Relaxed surfaces of Bi12BO20 (I23)

Miller indices refer to the conventional cell with roughly a = 9.9 Å. A slab's termination, or an adsorbate's site, needn't be the most stable one. Unless it was free, the lattice is the bulk crystal's, which may come from another functional.

A (310) slab (4 B, 48 Bi and 80 O atoms, net moment 3.8 μB), relaxed in r2SCAN+rVV10 with the first 66 atoms held:
132
Lattice="9.9613 0 0 -4.9806 15.7501 0 0 0 28.872" pbc="T T F"
O 6.973 5.671 11.601
O 2.428 15.48 11.562
O 5.846 2.603 11.766
O 5.131 11.453 11.775
O -2.428 15.385 11.848
O 6.306 8.54 11.966
O 3.656 8.825 12.062
Bi 1.835 1.555 12.192
Bi 5.111 6.679 12.22
O -1.993 10.71 12.232
O 4.115 4.245 12.314
Bi -0.13 11.888 12.342
Bi 8.126 1.473 12.439
O -0.15 5.991 12.411
Bi 1.724 8.332 12.653
Bi -1.724 8.579 12.736
B 4.981 3.15 12.861
Bi 3.256 13.471 12.986
Bi -3.256 13.718 13.069
O 9.811 0.309 13.311
Bi 8.126 4.827 13.283
O 4.115 2.055 13.408
Bi 4.85 10.162 13.38
Bi 1.835 4.745 13.53
O 2.988 11.34 13.49
Bi 0.13 15.371 13.502
O -1.325 13.225 13.66
O 1.325 13.51 13.756
O 2.553 6.666 13.874
O 0.15 10.597 13.947
O 5.846 3.698 13.956
O 6.973 0.629 14.121
O 7.408 6.57 14.16
O -2.553 9.18 14.712
O -2.988 15.121 14.751
O 0.15 5.153 14.925
O 5.846 12.053 14.916
O 2.553 9.085 14.998
O 1.325 2.24 15.117
O 8.636 2.525 15.212
Bi 1.835 11.005 15.342
Bi 0.13 0.379 15.37
O 2.988 4.41 15.382
Bi 4.85 5.588 15.492
O 4.115 13.695 15.464
Bi -1.835 10.923 15.589
O -0.15 15.441 15.561
Bi 6.705 2.032 15.803
Bi 3.256 2.279 15.886
B 4.981 12.6 16.011
Bi -1.724 7.171 16.136
Bi 1.724 7.418 16.219
Bi -1.835 14.277 16.433
Bi -0.13 3.862 16.53
O -0.15 9.759 16.461
O 7.968 5.04 16.64
O 4.115 11.505 16.559
Bi 5.111 9.071 16.652
Bi 1.835 14.195 16.68
O 3.656 6.925 16.81
O 6.306 7.21 16.906
O 7.534 0.366 17.024
O 5.131 4.297 17.097
O -4.115 13.148 17.106
O 2.428 0.27 17.31
O -2.988 10.079 17.271
Bi 6.785 1.803 7.355
O 7.587 3.511 8.097
Bi 0.222 12.459 8.326
O 2.169 11.864 8.417
O 5.183 1.878 8.646
O 2.185 5.697 8.629
O 8.098 0.925 8.745
O -1.679 14.902 8.718
O 0.924 8.867 8.942
O 5.772 12.482 9.001
O 0.963 14.392 9.101
Bi 3.005 7.479 9.193
Bi -0.31 2.532 9.273
O -0.47 10.879 9.593
Bi -3.433 14.332 9.679
Bi 2.955 14.578 9.675
Bi 4.472 0.403 10.011
Bi 3.203 4.111 10.02
B 0.326 9.652 9.997
Bi 3.138 10.982 10.113
Bi 6.475 4.049 10.165
O 4.571 6.345 10.216
O 2.822 1.88 10.267
Bi 0.106 6.008 10.326
Bi -3.15 11.019 10.354
O 8.483 3.624 10.649
O -0.487 8.597 10.588
O 1.214 4.097 10.676
O 0.024 1.204 10.857
O -2.35 12.943 10.886
O 1.946 6.939 10.966
O 1.354 10.139 10.983
O 2.56 12.778 11.023
O 2.56 2.972 17.849
O 1.354 5.611 17.889
O 1.946 8.811 17.906
O 7.611 2.808 17.986
O 0.024 14.546 18.015
O 1.214 11.653 18.196
O -1.478 12.127 18.223
O -0.487 7.153 18.284
Bi 6.811 4.731 18.518
Bi 0.106 9.742 18.547
O 2.822 13.87 18.605
O 4.571 9.405 18.656
Bi -3.486 11.701 18.707
Bi 3.138 4.768 18.759
B 0.326 6.098 18.875
Bi 3.203 11.639 18.852
Bi 4.472 15.347 18.861
Bi 2.955 1.172 19.197
Bi 6.529 1.418 19.193
O -0.47 4.871 19.279
Bi -0.31 13.218 19.599
Bi 3.005 8.271 19.679
O 0.963 1.359 19.771
O 5.772 3.268 19.871
O 0.924 6.883 19.93
O -1.863 14.825 20.127
O 8.283 0.848 20.154
O 2.185 10.053 20.243
O 5.183 13.872 20.226
Bi 0.222 3.291 20.546
O 2.169 3.886 20.455
O -2.374 12.239 20.775
Bi -3.176 13.947 21.517
